Relaxed structures from a DFT study of SiF2 adsorbed on Ru(0001), with a quarter layer of O in hcp hollows (2×2)

They can include metastable forms and reference structures, such as a clean host or a free molecule. Learned potentials proposed many of the starting structures, and made any amorphous part.

A slab (F2O4Ru64Si), relaxed in r2SCAN+rVV10 with the first 32 atoms held:
71
Lattice="10.788 0 0 -5.394 9.3427 0 0 0 24" pbc="T T F"
Ru 0 1.557 5
Ru 2.697 1.557 5
Ru 5.394 1.557 5
Ru 8.091 1.557 5
Ru -1.349 3.893 5
Ru 1.349 3.893 5
Ru 4.045 3.893 5
Ru 6.743 3.893 5
Ru -2.697 6.229 5
Ru 0 6.229 5
Ru 2.697 6.229 5
Ru 5.394 6.229 5
Ru -4.045 8.564 5
Ru -1.349 8.564 5
Ru 1.349 8.564 5
Ru 4.045 8.564 5
Ru 1.349 0.779 7.126
Ru 4.045 0.779 7.126
Ru 6.743 0.779 7.126
Ru 9.44 0.779 7.126
Ru 0 3.114 7.126
Ru 2.697 3.114 7.126
Ru 5.394 3.114 7.126
Ru 8.091 3.114 7.126
Ru -1.349 5.45 7.126
Ru 1.349 5.45 7.126
Ru 4.045 5.45 7.126
Ru 6.743 5.45 7.126
Ru -2.697 7.786 7.126
Ru 0 7.786 7.126
Ru 2.697 7.786 7.126
Ru 5.394 7.786 7.126
Ru 0.005 1.546 9.215
Ru 5.408 1.554 9.247
Ru 4.047 3.909 9.214
Ru 6.731 3.906 9.25
Ru -2.693 6.225 9.215
Ru 2.709 6.234 9.22
Ru 1.377 8.553 9.245
Ru 2.702 1.539 9.267
Ru 8.106 1.538 9.257
Ru -1.326 3.899 9.286
Ru 1.329 3.9 9.278
Ru -0.001 6.207 9.29
Ru 5.397 6.191 9.278
Ru -4.014 8.573 9.279
Ru -1.363 8.566 9.255
Ru 4.025 8.578 9.265
Ru 6.762 0.73 11.312
Ru 9.379 0.72 11.347
Ru 4.012 0.776 11.301
Ru 2.745 3.091 11.27
Ru 5.386 3.145 11.33
Ru 8.075 3.108 11.293
Ru 0.003 7.809 11.271
Ru 5.398 7.783 11.271
Ru 2.714 7.855 11.347
Ru 1.439 0.727 11.363
Ru 0.013 3.196 11.367
Ru -1.255 5.4 11.374
Ru 1.276 5.4 11.364
Ru 4.139 5.394 11.357
Ru 6.67 5.423 11.357
Ru -2.695 7.871 11.358
O 0.006 1.542 12.478
O -2.684 6.22 12.485
O 2.71 6.215 12.477
O 6.476 0.769 13.32
Si 6.24 2.37 13.42
F 7.754 3.03 13.602
F 5.533 2.774 14.775

A slab (O4Ru64), relaxed in r2SCAN+rVV10 with the first 32 atoms held:
68
Lattice="10.788 0 0 -5.394 9.3427 0 0 0 24" pbc="T T F"
Ru 0 1.557 5
Ru 2.697 1.557 5
Ru 5.394 1.557 5
Ru 8.091 1.557 5
Ru -1.349 3.893 5
Ru 1.349 3.893 5
Ru 4.045 3.893 5
Ru 6.743 3.893 5
Ru -2.697 6.229 5
Ru 0 6.229 5
Ru 2.697 6.229 5
Ru 5.394 6.229 5
Ru -4.045 8.564 5
Ru -1.349 8.564 5
Ru 1.349 8.564 5
Ru 4.045 8.564 5
Ru 1.349 0.779 7.126
Ru 4.045 0.779 7.126
Ru 6.743 0.779 7.126
Ru 9.44 0.779 7.126
Ru 0 3.114 7.126
Ru 2.697 3.114 7.126
Ru 5.394 3.114 7.126
Ru 8.091 3.114 7.126
Ru -1.349 5.45 7.126
Ru 1.349 5.45 7.126
Ru 4.045 5.45 7.126
Ru 6.743 5.45 7.126
Ru -2.697 7.786 7.126
Ru 0 7.786 7.126
Ru 2.697 7.786 7.126
Ru 5.394 7.786 7.126
Ru 0.015 1.56 9.215
Ru 5.401 1.55 9.216
Ru -1.329 3.885 9.24
Ru 0.01 6.205 9.248
Ru 2.7 6.224 9.215
Ru -4.039 8.577 9.241
Ru -1.364 8.579 9.248
Ru 2.695 1.522 9.277
Ru 8.089 1.538 9.279
Ru 1.316 3.904 9.271
Ru 4.069 3.902 9.271
Ru 6.733 3.897 9.257
Ru -2.689 6.226 9.252
Ru 5.398 6.216 9.259
Ru 1.369 8.576 9.265
Ru 4.029 8.568 9.274
Ru 2.689 3.111 11.27
Ru 8.094 3.17 11.272
Ru 6.693 5.423 11.3
Ru -0.073 7.736 11.307
Ru 5.445 7.757 11.271
Ru 1.456 0.712 11.363
Ru 6.824 0.732 11.368
Ru 9.367 0.734 11.357
Ru 3.987 0.783 11.358
Ru -0.004 3.231 11.362
Ru 5.398 3.206 11.354
Ru 1.316 5.398 11.355
Ru 4.136 5.404 11.356
Ru -1.306 5.457 11.384
Ru -2.673 7.801 11.387
Ru 2.694 7.872 11.363
O 0.015 1.56 12.454
O 5.417 1.574 12.495
O 2.724 6.225 12.49
O -1.362 7.001 12.697

A slab (F2O4Ru64Si), relaxed in rev-vdW-DF2 with the first 32 atoms held:
71
Lattice="10.8452 0 0 -5.4226 9.3922 0 0 0 24.1272" pbc="T T F"
Ru 0 1.565 5.027
Ru 2.711 1.565 5.027
Ru 5.423 1.565 5.027
Ru 8.134 1.565 5.027
Ru -1.356 3.914 5.027
Ru 1.356 3.914 5.027
Ru 4.066 3.914 5.027
Ru 6.779 3.914 5.027
Ru -2.711 6.262 5.027
Ru 0 6.262 5.027
Ru 2.711 6.262 5.027
Ru 5.423 6.262 5.027
Ru -4.066 8.609 5.027
Ru -1.356 8.609 5.027
Ru 1.356 8.609 5.027
Ru 4.066 8.609 5.027
Ru 1.356 0.783 7.164
Ru 4.066 0.783 7.164
Ru 6.779 0.783 7.164
Ru 9.49 0.783 7.164
Ru 0 3.131 7.164
Ru 2.711 3.131 7.164
Ru 5.423 3.131 7.164
Ru 8.134 3.131 7.164
Ru -1.356 5.479 7.164
Ru 1.356 5.479 7.164
Ru 4.066 5.479 7.164
Ru 6.779 5.479 7.164
Ru -2.711 7.827 7.164
Ru 0 7.827 7.164
Ru 2.711 7.827 7.164
Ru 5.423 7.827 7.164
Ru 2.716 1.536 9.324
Ru 8.141 1.545 9.336
Ru 0.016 1.569 9.271
Ru 5.428 1.562 9.267
Ru -1.334 3.91 9.308
Ru 1.33 3.929 9.32
Ru 4.099 3.928 9.319
Ru 6.769 3.906 9.283
Ru 0.017 6.238 9.295
Ru -2.71 6.256 9.285
Ru 2.717 6.255 9.27
Ru 5.416 6.256 9.285
Ru -4.056 8.623 9.309
Ru -1.37 8.631 9.294
Ru 1.374 8.619 9.345
Ru 4.054 8.622 9.333
Ru 2.712 3.134 11.331
Ru 8.136 3.171 11.339
Ru -0.022 7.814 11.326
Ru 5.457 7.808 11.34
Ru 1.456 0.73 11.421
Ru 6.873 0.744 11.437
Ru 9.427 0.746 11.429
Ru 4.008 0.769 11.417
Ru 0.002 3.236 11.421
Ru 5.422 3.218 11.414
Ru 1.308 5.438 11.417
Ru 4.156 5.43 11.416
Ru -1.31 5.494 11.385
Ru 6.736 5.454 11.383
Ru -2.674 7.845 11.381
Ru 2.725 7.92 11.432
O 0.029 1.576 12.537
O 5.441 1.577 12.556
O 2.735 6.258 12.552
O -1.757 6.81 13.06
Si -3.167 5.998 13.522
F -2.735 4.79 14.491
F -3.996 6.978 14.491

A slab (F2O4Ru64Si), relaxed in vdW-DF2 with the first 32 atoms held:
71
Lattice="11.1785 0 0 -5.5893 9.6809 0 0 0 24.8688" pbc="T T F"
Ru 0 1.613 5.181
Ru 2.795 1.613 5.181
Ru 5.589 1.613 5.181
Ru 8.384 1.613 5.181
Ru -1.398 4.034 5.181
Ru 1.398 4.034 5.181
Ru 4.191 4.034 5.181
Ru 6.987 4.034 5.181
Ru -2.795 6.455 5.181
Ru 0 6.455 5.181
Ru 2.795 6.455 5.181
Ru 5.589 6.455 5.181
Ru -4.191 8.874 5.181
Ru -1.398 8.874 5.181
Ru 1.398 8.874 5.181
Ru 4.191 8.874 5.181
Ru 1.398 0.807 7.384
Ru 4.191 0.807 7.384
Ru 6.987 0.807 7.384
Ru 9.782 0.807 7.384
Ru 0 3.227 7.384
Ru 2.795 3.227 7.384
Ru 5.589 3.227 7.384
Ru 8.384 3.227 7.384
Ru -1.398 5.647 7.384
Ru 1.398 5.647 7.384
Ru 4.191 5.647 7.384
Ru 6.987 5.647 7.384
Ru -2.795 8.068 7.384
Ru 0 8.068 7.384
Ru 2.795 8.068 7.384
Ru 5.589 8.068 7.384
Ru 0.016 1.617 9.547
Ru 5.594 1.611 9.543
Ru 2.8 6.448 9.546
Ru 2.8 1.576 9.615
Ru 8.394 1.59 9.625
Ru -1.37 4.039 9.598
Ru 6.973 4.026 9.565
Ru 1.365 4.053 9.61
Ru 4.231 4.052 9.61
Ru -2.794 6.448 9.577
Ru 0.016 6.426 9.583
Ru 5.581 6.445 9.566
Ru -4.17 8.889 9.599
Ru -1.416 8.898 9.581
Ru 1.427 8.89 9.629
Ru 4.176 8.891 9.62
Ru 2.793 3.23 11.67
Ru 8.384 3.272 11.676
Ru 6.914 5.604 11.745
Ru 5.625 8.045 11.677
Ru -2.752 8.107 11.749
Ru -0.007 8.064 11.654
Ru 1.517 0.735 11.782
Ru 4.118 0.774 11.774
Ru 7.099 0.761 11.792
Ru 9.709 0.764 11.783
Ru 5.592 3.33 11.769
Ru -0.005 3.356 11.78
Ru 1.326 5.602 11.774
Ru 4.298 5.591 11.772
Ru -1.328 5.655 11.756
Ru 2.812 8.178 11.786
O 0.039 1.629 12.871
O 5.601 1.624 12.89
O 2.815 6.442 12.884
O -1.961 6.931 13.477
Si -3.361 6.125 13.956
F 8.243 4.898 14.928
F 6.97 7.109 14.928

A slab (O4Ru64), relaxed in vdW-DF2 with the first 32 atoms held:
68
Lattice="11.1785 0 0 -5.5893 9.6809 0 0 0 24.8688" pbc="T T F"
Ru 0 1.613 5.181
Ru 2.795 1.613 5.181
Ru 5.589 1.613 5.181
Ru 8.384 1.613 5.181
Ru -1.398 4.034 5.181
Ru 1.398 4.034 5.181
Ru 4.191 4.034 5.181
Ru 6.987 4.034 5.181
Ru -2.795 6.455 5.181
Ru 0 6.455 5.181
Ru 2.795 6.455 5.181
Ru 5.589 6.455 5.181
Ru -4.191 8.874 5.181
Ru -1.398 8.874 5.181
Ru 1.398 8.874 5.181
Ru 4.191 8.874 5.181
Ru 1.398 0.807 7.384
Ru 4.191 0.807 7.384
Ru 6.987 0.807 7.384
Ru 9.782 0.807 7.384
Ru 0 3.227 7.384
Ru 2.795 3.227 7.384
Ru 5.589 3.227 7.384
Ru 8.384 3.227 7.384
Ru -1.398 5.647 7.384
Ru 1.398 5.647 7.384
Ru 4.191 5.647 7.384
Ru 6.987 5.647 7.384
Ru -2.795 8.068 7.384
Ru 0 8.068 7.384
Ru 2.795 8.068 7.384
Ru 5.589 8.068 7.384
Ru 0.012 1.615 9.542
Ru 5.594 1.607 9.542
Ru 2.796 6.451 9.541
Ru 2.792 1.574 9.612
Ru 8.38 1.592 9.618
Ru -1.377 4.028 9.574
Ru 1.36 4.047 9.604
Ru 4.219 4.045 9.609
Ru 6.974 4.036 9.588
Ru 0.008 6.431 9.583
Ru 5.59 6.44 9.59
Ru -2.788 6.452 9.588
Ru -4.185 8.89 9.574
Ru -1.414 8.89 9.583
Ru 1.418 8.886 9.602
Ru 4.171 8.878 9.612
Ru 2.784 3.224 11.67
Ru 8.385 3.295 11.675
Ru 6.927 5.615 11.704
Ru -0.075 8.018 11.724
Ru 5.649 8.034 11.673
Ru 1.52 0.726 11.78
Ru 4.119 0.809 11.771
Ru 7.077 0.75 11.783
Ru 9.694 0.755 11.771
Ru 5.595 3.335 11.772
Ru -0.01 3.362 11.779
Ru -1.343 5.626 11.809
Ru 1.354 5.584 11.768
Ru 4.3 5.594 11.773
Ru -2.793 8.105 11.812
Ru 2.785 8.166 11.777
O 0.017 1.615 12.855
O 5.61 1.631 12.902
O 2.822 6.445 12.894
O -1.433 7.244 13.108
